Relaxed structures from a DFT study of these cases:
- solid Ga(C17H32N3)(Me)2 (C17H32N3 has SMILES CCN(CC)C(=NC1CCCCC1)[N-]C1CCCCC1); molecular crystal, 2 formula units per primitive cell, hypothetical packing copied from the Al analogue
- gaseous Ga(C17H32N3)(Me)2 (C17H32N3 has SMILES CCN(CC)C(=NC1CCCCC1)[N-]C1CCCCC1); 2 formula units per primitive cell, hypothetical packing copied from the Al analogue

They can include metastable forms, forms that only their symmetry keeps from distorting, and reference structures, such as a clean host or a free molecule. Many lattices were held, and may come from another functional.

The crystal (GaC19H38N3), relaxed in rev-vdW-DF2 with the lattice free:
{"group": "C2/c", "cell": {"a": 17.155, "b": 10.417, "c": 12.066, "beta": 108.31}, "sites": [["C", "4e", 0, 0.0801, 0.75], ["C", "8f", 0.0072, 0.2831, 0.8574], ["C", "8f", 0.0625, 0.3796, 0.6574], ["C", "8f", 0.0791, 0.247, 0.1894], ["C", "8f", 0.1238, 0.039, 0.9207], ["C", "8f", 0.1482, 0.0649, 0.5153], ["C", "8f", 0.1872, 0.0489, 0.855], ["C", "8f", 0.2027, 0.4563, 0.4736], ["C", "8f", 0.2251, 0.4341, 0.0625], ["C", "8f", 0.2366, 0.0493, 0.5959], ["Ga", "4e", 0, 0.1549, 0.25], ["H", "8f", 0.0052, 0.2119, 0.9237], ["H", "8f", 0.0466, 0.3179, 0.1231], ["H", "8f", 0.0566, 0.4249, 0.5726], ["H", "8f", 0.0615, 0.4569, 0.7192], ["H", "8f", 0.0672, 0.3327, 0.8901], ["H", "8f", 0.1042, 0.0636, 0.5653], ["H", "8f", 0.1117, 0.1802, 0.1488], ["H", "8f", 0.1229, 0.3318, 0.6883], ["H", "8f", 0.1232, 0.132, 0.9651], ["H", "8f", 0.1248, 0.2996, 0.2593], ["H", "8f", 0.1392, 0.4675, 0.4142], ["H", "8f", 0.1419, 0.1596, 0.4713], ["H", "8f", 0.17, 0.1286, 0.7916], ["H", "8f", 0.1817, 0.4286, 0.113], ["H", "8f", 0.1838, 0.0402, 0.3039], ["H", "8f", 0.2043, 0.3643, 0.5204], ["H", "8f", 0.22, 0.3416, 0.0154], ["H", "8f", 0.2419, 0.0404, 0.1472], ["H", "8f", 0.2479, 0.3715, 0.3401], ["N", "4e", 0, 0.2121, 0.75], ["N", "8f", 0.0424, 0.0071, 0.8415]]}

A free molecule (19 C, 1 Ga, 38 H and 3 N atoms), relaxed in rev-vdW-DF2:
61
pbc="F F F"
H -2.928 -1.347 -1.93
H -2.904 -0.631 -3.564
H -3.699 0.232 -2.232
H -1.694 3.265 -0.766
H -3.339 3.222 -0.077
H -3.042 2.566 -1.699
H -0.679 -0.37 -2.506
H -1.425 1.216 -2.785
H -1.948 1.461 0.974
H -3.274 0.735 0.044
H 3.937 3.766 -3.213
H 4.299 2.995 -1.659
H -1.537 -4.141 3.27
H -3.276 -4.04 3.599
H 1.492 3.612 -2.752
H 2.303 4.465 -1.428
H 4.443 1.314 -3.49
H 2.798 1.706 -4.012
H -3.624 -2.727 1.509
H -2.809 -4.254 1.133
H -1.98 -2.336 4.926
H -3.129 -1.569 3.819
H 2.334 2.363 -0.062
H 0.673 2.762 -0.54
H 2.773 -0.371 -2.626
H 3.583 0.48 -1.297
H -0.592 -3.086 1.078
H -1.715 -2.33 -0.068
H -0.927 -0.395 3.702
H -0.108 -1.922 3.324
H 0.838 1.164 -2.445
H -2.255 -0.576 1.619
H 2.093 -3.215 1.798
H 3.339 -2.779 0.61
H 1.678 -3.133 0.063
H 3.827 0.758 1.654
H 3.072 0.118 3.129
H 2.309 1.478 2.262
N -1.314 0.545 -0.766
N 1.044 0.052 -0.651
N -0.194 -0.405 1.147
C -2.838 -0.403 -2.49
C -2.614 2.666 -0.69
C -1.504 0.284 -2.191
C -2.331 1.308 -0.045
C 3.561 3.032 -2.482
C -2.43 -3.501 3.141
C 2.209 3.481 -1.918
C 3.456 1.645 -3.125
C -2.678 -3.286 1.645
C -2.198 -2.167 3.858
C 1.657 2.448 -0.931
C 2.884 0.615 -2.145
C -1.527 -2.502 1.006
C -1.062 -1.372 3.208
C 1.53 1.061 -1.585
C -1.312 -1.152 1.713
C 2.273 -2.665 0.862
C 2.86 0.535 2.132
C -0.188 0.078 -0.11
Ga 1.811 -0.752 1.056
